Relaxed crystal structures

SmLuO2(O2) (Cm), relaxed in r2SCAN:
{"group": "Cm", "cell": {"a": 6.718, "b": 3.768, "c": 6.204, "beta": 96.91}, "sites": [["Lu", "2a", 0.1795, 0, 0.224], ["Sm", "2a", 0.8049, 0, 0.7648], ["O", "2a", 0.1425, 0, 0.8615], ["O", "2a", 0.8471, 0, 0.1509], ["O", "2a", 0.4069, 0, 0.5431], ["O", "2a", 0.5853, 0, 0.4245]]}

LuCl (P-6m2), relaxed in r2SCAN:
{"group": "P-6m2", "cell": {"a": 3.393, "c": 4.262}, "sites": [["Lu", "1a", 0, 0, 0], ["Cl", "1d", "1/3", "2/3", 0.5]]}

LuReN2 (I-42d), relaxed in r2SCAN:
{"group": "I-42d", "cell": {"a": 5.538, "c": 6.627}, "sites": [["Re", "4a", 0, 0, 0], ["Lu", "4b", 0, 0, 0.5], ["N", "8d", 0.2115, 0.25, 0.125]]}

LuOSe (C2/m), relaxed in r2SCAN:
{"group": "C2/m", "cell": {"a": 6.256, "b": 4.037, "c": 8.473, "beta": 93.18}, "sites": [["Lu", "4i", 0.1857, 0, 0.1619], ["O", "4i", 0.1717, 0, 0.9005], ["Se", "4i", 0.5784, 0, 0.3779]]}

GdLuO2(O2) (Cm), relaxed in r2SCAN:
{"group": "Cm", "cell": {"a": 6.769, "b": 3.708, "c": 6.161, "beta": 96.34}, "sites": [["Lu", "2a", 0.1795, 0, 0.225], ["Gd", "2a", 0.8123, 0, 0.7671], ["O", "2a", 0.1445, 0, 0.8595], ["O", "2a", 0.8506, 0, 0.1499], ["O", "2a", 0.406, 0, 0.5413], ["O", "2a", 0.5895, 0, 0.4327]]}

ErLuO2(O2) (Cm), relaxed in r2SCAN:
{"group": "Cm", "cell": {"a": 6.749, "b": 3.614, "c": 6.057, "beta": 95.98}, "sites": [["Lu", "2a", 0.1795, 0, 0.2268], ["Er", "2a", 0.8175, 0, 0.7703], ["O", "2a", 0.1448, 0, 0.8543], ["O", "2a", 0.8531, 0, 0.1469], ["O", "2a", 0.4046, 0, 0.5475], ["O", "2a", 0.5937, 0, 0.4468]]}
